Sr2H4Se3S (Cm)

This crystal was derived from SrH2S2 (P-3m1; itself a constructed crystal) by replacing 75% of the S by Se in an ordered pattern.

How was it computed?
r2SCAN+D3(BJ): meta-GGA DFT (our DFT code), gave the structure
HSE06+D3(BJ): hybrid DFT (our DFT code), relaxed for itself
rVV10: plane-wave DFT (our DFT code), relaxed for itself

Computing times, on virtual CPUs of a shared AMD EPYC server
Method | k-points | One run
r2SCAN+D3(BJ) (our DFT code) | 5×5×5 | 1.7 min on 1 CPU
r2SCAN+D3(BJ) (VASP) | 5×5×5 | not given
rVV10 (our DFT code) | 5×5×5 | 61 s on 1 CPU
TASK (VASP) | 5×5×5 | not given
CAM-B3LYP (our DFT code) | 3×3×3 | 2.3 min on 1 CPU
HSE06+D3(BJ) (our DFT code) | 4×4×4 | 84 s on 2 CPUs
One run is the wall time to compute the 10-atom cell from scratch, at fixed geometry with those k-points, plus any analysis of its bands, orbitals and charges, which differs between methods. Semilocal runs correct the energies, forces and stresses of HSE06+D3(BJ) (our DFT code) for a coarse k-mesh, and a single run's time leaves them out.

The formation energy's elemental references include the S8 molecule. HSE06+D3(BJ) (our DFT code): In tests on layered crystals, this functional made a layer's own lattice about 1% too small, and put the layers about 3% too close. The HSE06+D3(BJ) k-mesh is coarse, which can put its gap about 0.05 eV off.

What does the calculation predict?
Property | r2SCAN+D3(BJ) | HSE06+D3(BJ) | rVV10
Band gap (eV) | 3.44 | 3.86 | 2.71
Formation energy (eV/atom) | −0.965 | −0.943 | −0.830
Volume per atom (Å³) | 23.74 | 22.62 | 23.83
Harmonic-mean hole mass (m_e) | 0.77 | 0.70 | 0.66

In r2SCAN+D3(BJ) the gap is indirect; the valence edge is mainly Se p. CAM-B3LYP typically makes a semiconductor's gap 2.5 eV too wide. The hybrid CAM-B3LYP in our DFT code disagrees on the band gap, giving 6.92 eV. TASK in the program VASP disagrees on the harmonic-mean hole mass, giving 0.97 m_e. The cohesive energies that follow leave out zero-point motion and spin-orbit coupling. Auxiliary-field quantum Monte Carlo (AFQMC, in our DFT code with VASP) gives a cohesive energy of 3.31 ± 0.08 eV/atom at the r2SCAN+D3(BJ) geometry, while PBEsol gives 3.33, r2SCAN gives 3.29, Hartree-Fock gives 2.31 and the RPA on Hartree-Fock's orbitals gives 3.09.

What is known of its stability?
At 0 K, r2SCAN+D3(BJ) finds no imaginary vibration at the zone centre, though r2SCAN+D3(BJ) in the program VASP finds a vibration that is very soft or unstable.

Where are the atoms?
The crystal is monoclinic (Cm). Its primitive cell in fractional coordinates:
a, b, c = 4.775, 7.683, 7.678 Å; α, β, γ = 65.04°, 108.12°, 108.11°
H 0.2346 0.5745 0.8947
H 0.7406 0.0642 0.417
H 0.775 0.4503 0.0997
H 0.2595 0.9172 0.6019
Se 0.1134 0.4475 0.7793
Se 0.6196 0.9535 0.2856
Se 0.3808 0.0459 0.7156
S 0.8864 0.5555 0.2174
Sr 0.9986 0.9934 0.0038
Sr 0.4915 0.498 0.485